Relaxed surfaces of SbSe2MgLi5 (Imm2)

Miller indices refer to the conventional cell with roughly a = 4.4 Å, b = 13.0 Å, c = 6.2 Å. A slab's termination, or an adsorbate's site, needn't be the most stable one. Unless it was free, the lattice is the bulk crystal's, which may come from another functional.

A (031) slab (15 Li, 3 Mg, 3 Sb and 6 Se atoms), relaxed in r2SCAN+rVV10 with the first 9 atoms held:
27
Lattice="4.4553 0 0 2.2277 11.4057 0 0 0 23.3439" pbc="T T F"
Li 4.455 7.719 10.73
Li 2.228 3.823 10.792
Li 2.228 11.401 10.902
Se 2.228 1.293 11.689
Sb 4.455 5.116 11.696
Se 2.228 8.905 11.678
Li 4.455 10.176 12.521
Li 4.455 2.521 12.593
Mg 2.228 6.429 12.614
Li 4.455 2.7 7.32
Li 4.455 9.98 7.367
Li 2.228 6.378 7.586
Sb 4.455 0.031 8.018
Se 2.228 3.849 8.154
Se 4.455 7.56 8.169
Mg 2.228 1.304 8.982
Li 4.455 5.111 8.984
Li 2.228 8.856 9.017
Li 2.228 1.37 14.215
Li 2.228 8.945 14.345
Li 4.455 5.127 14.393
Se 4.455 2.659 15.261
Se 2.228 6.371 15.281
Sb 4.455 10.211 15.444
Li 2.228 3.872 15.811
Mg 4.455 0.207 15.975
Li 4.455 7.545 16

A (010) slab (10 Li, 2 Mg, 2 Sb and 4 Se atoms), relaxed in r2SCAN+rVV10:
18
Lattice="4.4553 0 0 0 6.2325 0 0 0 25.419" pbc="T T F"
Li 0 1.736 7.27
Se 2.228 3.122 7.32
Li 0 4.446 7.418
Sb 0 0.018 9.411
Mg 2.228 1.631 9.444
Li 2.228 4.665 9.45
Li 0 1.591 11.722
Se 2.228 3.101 11.653
Li 0 4.627 11.651
Li 2.228 4.707 13.697
Li 2.228 1.51 13.768
Se 0 6.217 13.766
Li 0 1.549 15.969
Sb 2.228 3.134 16.008
Mg 0 4.747 15.975
Li 2.228 1.33 18.001
Se 0 0.006 18.099
Li 2.228 4.853 18.149

A (051) slab (25 Li, 5 Mg, 5 Sb and 10 Se atoms), relaxed in r2SCAN+rVV10 with the first 17 atoms held:
45
Lattice="4.4553 0 0 2.2277 16.8958 0 0 0 26.8802" pbc="T T F"
Li 4.455 0.583 11.37
Mg 2.228 7.234 11.684
Se 2.228 2.018 11.866
Li 4.455 13.844 11.98
Li 4.455 3.41 12.49
Se 2.228 15.203 12.656
Li 2.228 10.048 12.864
Li 4.455 16.624 13.211
Sb 4.455 11.503 13.474
Li 4.455 6.331 13.78
Mg 2.228 12.981 14.094
Se 2.228 7.765 14.276
Li 2.228 2.696 14.39
Li 4.455 9.157 14.9
Se 4.455 4.055 15.066
Li 2.228 15.796 15.274
Li 2.228 5.476 15.622
Li 4.455 2.275 7.247
Se 2.228 3.61 7.901
Li 4.455 15.269 8.218
Li 4.455 4.765 8.476
Sb 2.228 16.789 8.57
Mg 2.228 1.363 9.225
Li 2.228 11.851 9.183
Se 4.455 13.088 9.517
Li 4.455 8.269 9.773
Li 2.228 14.541 10.095
Se 2.228 9.501 10.296
Li 2.228 4.245 10.413
Li 4.455 10.941 10.842
Sb 4.455 5.792 11.021
Sb 2.228 0.324 15.974
Li 4.455 12.071 16.102
Mg 4.455 1.847 16.546
Li 2.228 8.418 16.733
Se 2.228 13.467 16.712
Li 4.455 14.748 17.074
Se 4.455 9.885 17.465
Li 4.455 4.682 17.705
Li 2.228 11.173 17.773
Sb 2.228 6.198 18.437
Li 2.228 1.193 18.592
Mg 4.455 7.655 18.698
Se 4.455 2.48 19.075
Li 2.228 3.768 19.611

A (101) slab (15 Li, 3 Mg, 3 Sb and 6 Se atoms), relaxed in r2SCAN+rVV10 with the first 9 atoms held:
27
Lattice="7.5738 0 0 -3.699 6.6091 0 0 0 23.4259" pbc="T T F"
Li 5.063 0.11 10.784
Mg 1.303 2.222 10.842
Li -2.376 4.472 10.784
Se 2.573 0.069 11.71
Se -1.196 2.279 11.71
Sb 2.617 4.464 11.722
Li 0.047 0.08 12.617
Li 3.936 2.2 12.641
Li -0.002 4.509 12.641
Li 3.976 2.243 7.374
Li 0.015 4.565 7.374
Mg 3.857 6.578 7.59
Sb 1.315 2.243 7.929
Se 5.078 0.05 8.117
Se -2.437 4.456 8.117
Li 2.641 0.026 9.119
Li -1.267 2.317 9.119
Li 2.576 4.393 9.065
Li 2.545 0.082 14.432
Li -1.172 2.26 14.432
Mg 2.641 4.504 14.488
Se 3.847 2.282 15.235
Se 0.112 4.471 15.235
Sb 0.04 0.069 15.54
Li 4.951 0.116 16.083
Li 1.357 2.315 16.078
Li -2.317 4.377 16.083
